Relaxed surfaces of KZr2N2Se2 (R-3m)

Miller indices refer to the conventional cell with roughly a = 3.7 Å, c = 34.1 Å. A slab's termination, or an adsorbate's site, needn't be the most stable one. Unless it was free, the lattice is the bulk crystal's, which may come from another functional.

A (01-18) slab (10 K, 20 N, 20 Se and 20 Zr atoms), relaxed in r2SCAN with the first 28 atoms held:
70
Lattice="7.3369 0 0 0 14.2304 0 0 0 28.3231" pbc="T T F"
Zr 0 5.647 11.964
Zr 3.668 5.647 11.964
Se 1.834 7.876 12.298
Se 5.503 7.876 12.298
N 1.834 4.658 12.55
N 5.503 4.658 12.55
K 0 10.448 12.885
K 3.668 10.448 12.885
N 1.834 2.007 13.221
N 5.503 2.007 13.221
Se 1.834 13.019 13.472
Se 5.503 13.019 13.472
Zr 0 1.018 13.806
Zr 3.668 1.018 13.806
Zr 1.834 3.755 14.517
Zr 5.503 3.755 14.517
Se 0 5.985 14.851
Se 3.668 5.985 14.851
N 0 2.767 15.102
N 3.668 2.767 15.102
K 1.834 8.556 15.438
K 5.503 8.556 15.438
N 0 0.115 15.774
N 3.668 0.115 15.774
Se 0 11.127 16.025
Se 3.668 11.127 16.025
Zr 1.834 13.357 16.359
Zr 5.503 13.357 16.359
Se 4.009 3.097 6.758
K 1.594 1.287 7.829
Se 5.833 2.629 8.215
N 5.486 6.068 8.238
N 1.81 5.879 8.277
Zr 3.699 5.084 8.72
Zr 7.272 5.137 8.774
Se 3.635 9.762 9.12
Se 0.003 9.768 9.167
Zr 5.47 7.661 9.546
Zr 1.84 7.594 9.551
K 5.481 12.538 9.56
N 3.656 6.694 10.127
N 7.316 6.687 10.131
K 1.839 12.305 10.246
N 0.039 3.924 10.57
N 3.643 3.929 10.556
Se 0.015 0.76 10.76
Se 3.649 0.764 10.776
Zr 5.491 2.919 11.228
Zr 1.844 2.946 11.319
Zr 3.658 1.827 17.004
Zr 0.011 1.854 17.095
Se 1.853 4.009 17.547
Se 5.487 4.013 17.564
N 1.86 0.845 17.767
N 5.464 0.849 17.753
K 3.664 6.698 18.077
N 1.847 12.31 18.196
N 5.524 12.317 18.192
K 0.022 6.466 18.763
Zr 0.033 11.342 18.777
Zr 3.663 11.409 18.772
Se 1.868 9.242 19.203
Se 5.5 9.236 19.156
Zr 5.567 13.867 19.549
Zr 1.803 13.92 19.603
N 3.693 13.125 20.046
Se 7.007 2.144 20.108
N 0.016 12.936 20.085
K 3.909 3.486 20.494
Se 1.494 1.677 21.565

A (01-18) slab (5 K, 10 N, 10 Se and 10 Zr atoms), relaxed in r2SCAN with the first 14 atoms held:
35
Lattice="3.6685 0 0 0 14.2304 0 0 0 27.9874" pbc="T T F"
Zr 0 5.647 11.964
Se 1.834 7.876 12.298
N 1.834 4.658 12.55
K 0 10.448 12.885
N 1.834 2.007 13.221
Se 1.834 13.019 13.472
Zr 0 1.018 13.806
Zr 1.834 3.755 14.517
Se 0 5.985 14.851
N 0 2.767 15.102
K 1.834 8.556 15.438
N 0 0.115 15.774
Se 0 11.127 16.025
Zr 1.834 13.357 16.359
K 0.001 0.622 7.631
Se 1.835 2.936 8.138
N 1.833 6.056 8.235
Zr 3.668 5.077 8.73
Se 0 9.812 9.092
Zr 1.833 7.637 9.532
N 3.668 6.689 10.114
K 1.833 12.267 10.286
N 0 3.965 10.63
Se 3.666 0.694 10.826
Zr 1.835 2.96 11.196
Zr 0.008 1.819 17.04
N 1.871 0.871 17.643
Se 1.711 3.963 18.031
N 1.806 12.43 18.254
Zr 3.642 11.534 18.853
K 3.612 6.695 19.108
Se 1.801 9.436 19.385
Zr 1.804 14.105 19.525
Se 0.795 2.706 19.849
N 3.636 13.283 20.072

A (01-12) slab (8 K, 16 N, 16 Se and 16 Zr atoms), relaxed in r2SCAN with the first 20 atoms held:
56
Lattice="7.3369 0 0 0 11.6282 0 0 0 28.0554" pbc="T T F"
Zr 1.834 2.982 12.146
Zr 5.503 2.982 12.146
N 1.834 5.122 12.543
N 5.503 5.122 12.543
Se 0 0.832 12.825
Se 3.668 0.832 12.825
K 1.834 9.892 13.426
K 5.503 9.892 13.426
Se 0 7.324 14.028
Se 3.668 7.324 14.028
N 1.834 3.034 14.31
N 5.503 3.034 14.31
Zr 1.834 5.174 14.706
Zr 5.503 5.174 14.706
Zr 0 2.403 15.27
Zr 3.668 2.403 15.27
N 0 4.543 15.667
N 3.668 4.543 15.667
Se 1.834 0.253 15.949
Se 5.503 0.253 15.949
Se 0 7.382 6.891
N 1.805 4.118 8.233
N 5.532 4.118 8.233
Zr 1.688 6.118 8.564
Zr 5.649 6.118 8.564
K 0 10.144 8.838
Zr 3.668 3.622 9.092
Zr 0 3.482 9.152
N 3.668 5.796 9.38
N 0 5.62 9.586
Se 1.78 1.337 9.745
Se 5.557 1.337 9.745
K 3.668 10.487 10.025
Se 1.803 7.951 10.729
Se 5.534 7.951 10.729
N 3.668 3.67 11.187
N 0 3.604 11.272
Zr 3.668 5.807 11.602
Zr 0 5.784 11.704
K 0 9.588 16.833
K 3.668 9.342 16.871
N 0 2.346 17.373
N 3.668 2.324 17.379
Zr 3.668 4.325 17.865
Zr 0 4.379 17.87
Se 1.45 7.086 18.155
Se 5.887 7.086 18.155
Zr 1.824 1.766 18.313
Zr 5.513 1.766 18.313
N 1.832 3.804 18.71
N 5.505 3.804 18.71
Se 3.668 6.882 19.275
Se 0 0.23 19.781
Se 3.668 0.203 19.756
K 1.831 9.466 20.504
K 5.506 9.466 20.504

A (01-15) slab (4 K, 8 N, 8 Se and 8 Zr atoms), relaxed in r2SCAN with the first 14 atoms held:
28
Lattice="3.6685 0 0 1.8342 12.6003 0 0 0 25.8968" pbc="T T F"
N 1.834 3.067 10.663
Zr 3.668 2.218 11.437
Se 3.668 7.293 11.453
K 1.834 9.93 11.507
Zr 1.834 5.042 11.577
Se 3.668 12.567 11.561
N 3.668 4.193 12.351
N 3.668 1.732 13.546
Zr 1.834 0.883 14.319
Se 1.834 5.958 14.336
K 3.668 8.595 14.39
Se 1.834 11.232 14.444
Zr 3.668 3.707 14.46
N 1.834 2.858 15.234
N 3.668 4.483 7.9
Se 1.834 8.379 7.935
K 3.668 11.188 7.944
Se 3.668 1.282 8.625
Zr 1.834 3.668 8.59
Zr 3.668 6.352 8.773
N 1.834 5.578 9.546
N 1.834 0.347 16.351
Zr 1.834 12.173 17.123
Zr 1.834 2.257 17.307
Se 3.668 4.643 17.272
N 3.668 1.442 17.996
K 1.834 7.337 17.953
Se 3.668 10.147 17.962

A (01-12) slab (12 K, 24 N, 24 Se and 24 Zr atoms), relaxed in r2SCAN with the first 36 atoms held:
84
Lattice="11.0054 0 0 0 11.6282 0 0 0 28.6567" pbc="T T F"
Se 1.834 7.903 12.106
Se 5.503 7.903 12.106
Se 9.171 7.903 12.106
N 0 3.613 12.389
N 3.668 3.613 12.389
N 7.337 3.613 12.389
Zr 0 5.753 12.785
Zr 3.668 5.753 12.785
Zr 7.337 5.753 12.785
Zr 1.834 2.982 13.349
Zr 5.503 2.982 13.349
Zr 9.171 2.982 13.349
N 1.834 5.122 13.745
N 5.503 5.122 13.745
N 9.171 5.122 13.745
Se 0 0.832 14.028
Se 3.668 0.832 14.028
Se 7.337 0.832 14.028
K 1.834 9.892 14.629
K 5.503 9.892 14.629
K 9.171 9.892 14.629
Se 0 7.324 15.23
Se 3.668 7.324 15.23
Se 7.337 7.324 15.23
N 1.834 3.034 15.513
N 5.503 3.034 15.513
N 9.171 3.034 15.513
Zr 1.834 5.174 15.909
Zr 5.503 5.174 15.909
Zr 9.171 5.174 15.909
Zr 0 2.403 16.473
Zr 3.668 2.403 16.473
Zr 7.337 2.403 16.473
N 0 4.543 16.869
N 3.668 4.543 16.869
N 7.337 4.543 16.869
K 8.976 10.328 7.3
K 2.089 10.392 7.418
Se 3.663 7.721 8.101
Se 7.257 7.924 8.268
Se 0.014 8.04 8.329
Se 10.727 1.216 8.864
N 5.515 4.308 9.338
N 9.125 4.364 9.313
N 1.809 4.28 9.429
Zr 5.481 6.335 9.726
Zr 9.148 6.374 9.728
Zr 1.833 6.326 9.753
Se 2.865 1.095 10.027
Zr 3.693 3.726 10.217
Zr 7.332 3.764 10.198
Zr 10.949 3.764 10.193
Se 8.962 1.279 10.511
K 3.784 9.84 10.587
Se 5.225 1.187 10.729
N 3.669 5.804 10.68
N 7.327 5.8 10.705
N 10.967 5.813 10.674
K 7.284 10.169 10.831
K 0.145 10.516 11.162
Se 1.801 0.172 17.317
Se 6.092 7.59 17.319
Se 5.522 0.289 17.394
Se 9.164 0.291 17.381
K 10.78 9.112 18.051
N 0.113 2.497 18.578
N 3.573 2.494 18.581
Se 1.879 6.784 18.666
N 7.35 2.438 18.814
K 3.578 9.685 18.914
Zr 7.35 4.522 18.989
Zr 0.169 4.567 19.008
Zr 3.525 4.567 18.998
Se 7.86 7.364 18.962
Zr 5.337 2.1 19.493
Zr 9.361 2.11 19.513
Zr 1.833 1.875 19.605
N 5.408 4.217 19.743
K 7.412 10.505 19.733
N 9.303 4.201 19.761
N 1.846 3.852 20.136
Se 3.969 0.765 21.312
Se 10.737 0.868 21.372
K 1.855 3.012 22.799
